Relaxed surfaces of Hg2PAs3 (P21)

Miller indices refer to the conventional cell with roughly a = 5.7 Å, b = 5.4 Å, c = 10.2 Å, beta = 90.3°. A slab's termination, or an adsorbate's site, needn't be the most stable one. Unless it was free, the lattice is the bulk crystal's, which may come from another functional.

A (101) slab (18 As, 12 Hg and 6 P atoms), relaxed in r2SCAN:
36
Lattice="5.4184 0 0 0 11.6926 0 0 0 28.6725" pbc="T T F"
As 0.193 3.941 7.964
As 3.221 9.724 8.033
Hg 1.334 1.702 8.197
As 2.216 5.37 8.156
Hg 1.339 7.76 8.607
P 2.241 11.393 9.234
P 4.819 9.042 9.636
As 4.781 3.542 10.24
As 3.052 5.267 10.433
Hg 4.076 1.02 10.487
As 0.482 10.785 10.682
Hg 4.124 7.633 11.596
Hg 1.328 3.988 11.968
As 3.109 0.754 13.141
As 0.451 6.436 13.164
As 2.14 8.201 13.33
Hg 1.147 10.59 13.505
P 2.062 2.636 13.964
P 4.771 0.191 14.708
Hg 3.856 3.93 15.167
As 4.85 6.319 15.342
As 0.4 2.073 15.531
As 3.16 8.085 15.508
Hg 4.037 10.532 16.704
Hg 1.414 6.887 17.076
As 3.192 3.736 17.991
Hg 1.366 1.808 18.185
As 0.343 9.253 18.24
As 2.071 10.978 18.433
P 2.11 5.478 19.036
P 4.95 3.127 19.438
Hg 4.048 6.761 20.065
Hg 4.043 1.126 20.475
As 4.926 9.151 20.516
As 0.512 4.797 20.64
As 2.902 10.579 20.709

A (10-1) slab (18 As, 12 Hg and 6 P atoms), relaxed in r2SCAN:
36
Lattice="5.4184 0 0 0 11.6579 0 0 0 28.9682" pbc="T T F"
As 0.566 4.998 8.015
As 2.826 10.576 8.234
Hg 3.928 1.202 8.274
P 4.849 9.396 8.456
Hg 4.345 6.976 8.63
As 5.023 3.224 9.313
As 2.164 5.796 9.737
P 1.99 11.055 10.378
Hg 1.533 1.865 10.646
As 0.282 9.47 10.607
As 3.2 3.906 10.818
Hg 1.194 7.004 11.851
Hg 3.83 10.682 12.069
As 0.427 2.247 13.196
As 3.107 8.193 13.336
Hg 4.058 4.188 13.505
P 4.792 6.576 13.578
As 4.812 0.281 14.138
As 2.103 2.973 14.83
P 2.083 8.336 15.39
Hg 1.349 10.724 15.464
As 0.397 6.719 15.632
As 3.136 1.007 15.772
Hg 1.121 4.23 16.899
Hg 3.904 7.907 17.117
As 0.491 11.006 18.151
Hg 4.242 1.389 18.322
As 2.991 5.441 18.361
P 4.699 3.857 18.59
As 4.873 9.116 19.231
As 2.314 0.03 19.656
Hg 1.636 7.936 20.339
P 2.14 5.516 20.512
Hg 1.219 2.052 20.695
As 0.117 4.336 20.734
As 3.275 9.914 20.953

A (001) slab (12 As, 8 Hg and 4 P atoms), relaxed in r2SCAN with the first 12 atoms held:
24
Lattice="5.4184 0 0 0 5.7324 0 0 0 32.7622" pbc="T T F"
Hg 4.108 3.57 12.11
As 2.139 5.326 12.49
As 3.165 1.408 13.696
As 0.456 4.289 13.935
As 4.849 0.371 15.142
Hg 1.399 2.127 15.521
Hg 3.926 4.868 17.241
P 2.09 3.183 17.685
As 3.137 1.462 18.803
As 0.427 4.199 19
P 4.799 2.479 20.117
Hg 1.217 0.794 20.562
P 1.944 3.122 7.294
Hg 3.677 4.912 7.662
As 3.034 1.585 8.624
As 0.51 4.19 8.853
P 4.782 2.518 9.939
Hg 1.174 0.832 10.421
Hg 4.091 3.541 22.265
As 2.12 5.292 22.669
As 3.244 1.315 23.865
As 0.361 4.334 24.126
Hg 1.031 1.957 25.104
As 4.626 0.168 25.554

A (111) slab (18 As, 12 Hg and 6 P atoms), relaxed in r2SCAN with the first 12 atoms held:
36
Lattice="7.8879 0 0 3.6963 10.9155 0 0 0 23.4207" pbc="T T F"
Hg 8.028 8.287 10.739
As 6.293 6.3 10.812
As 2.36 6.519 10.909
Hg 4.119 9.969 11.16
P 5.974 2.099 11.266
Hg 3.489 2.449 11.592
As 4.383 7.462 11.813
As 1.957 4.469 12.188
Hg 7.216 4.034 12.26
As 2.656 0.136 12.682
As 6.506 0.353 12.67
P 8.321 9.858 12.669
As 10.048 7.851 6.787
As 6.314 7.746 7.014
P 1.985 3.512 7.47
Hg 4.211 9.195 7.682
Hg 7.639 4.297 8.093
As 8.247 8.682 8.144
Hg 4.261 0.3 8.303
Hg 2.798 5.788 8.337
As 5.673 5.889 8.478
P 0.455 0.44 9.026
As 6.47 1.761 8.995
As 2.308 1.899 9.024
Hg 4.403 6.565 14.432
As 2.542 4.742 14.537
As 6.701 5.091 14.638
Hg 8.446 8.382 14.718
P 2.527 0.701 14.941
Hg 8.184 1.718 15.492
Hg 4.457 2.132 15.478
As 10.679 10.028 15.59
As 8.682 6.006 15.69
P 4.482 8.736 15.775
As 6.506 9.735 16.227
As 6.463 3.389 16.361

A (111) slab (18 As, 12 Hg and 6 P atoms), relaxed in r2SCAN with the first 12 atoms held:
36
Lattice="7.8879 0 0 3.6963 10.9155 0 0 0 23.4207" pbc="T T F"
Hg 8.028 8.287 10.739
As 6.293 6.3 10.812
As 2.36 6.519 10.909
Hg 4.119 9.969 11.16
P 5.974 2.099 11.266
Hg 3.489 2.449 11.592
As 4.383 7.462 11.813
As 1.957 4.469 12.188
Hg 7.216 4.034 12.26
As 2.656 0.136 12.682
As 6.506 0.353 12.67
P 8.321 9.858 12.669
As 10.018 7.773 6.823
As 6.297 7.731 7.002
P 1.954 3.468 7.437
Hg 4.173 9.157 7.664
Hg 7.623 4.278 8.079
As 8.228 8.662 8.135
Hg 4.258 0.294 8.323
Hg 2.813 5.674 8.388
As 5.665 5.878 8.481
P 0.445 0.41 9.007
As 6.464 1.742 8.99
As 2.289 1.878 9.031
Hg 4.395 6.555 14.439
As 2.542 4.728 14.535
As 6.696 5.081 14.639
Hg 8.445 8.372 14.712
P 2.523 0.699 14.946
Hg 8.169 1.697 15.498
Hg 4.454 2.124 15.483
As 10.688 10.013 15.6
As 8.68 6 15.684
P 4.498 8.726 15.77
As 6.517 9.732 16.227
As 6.458 3.381 16.363
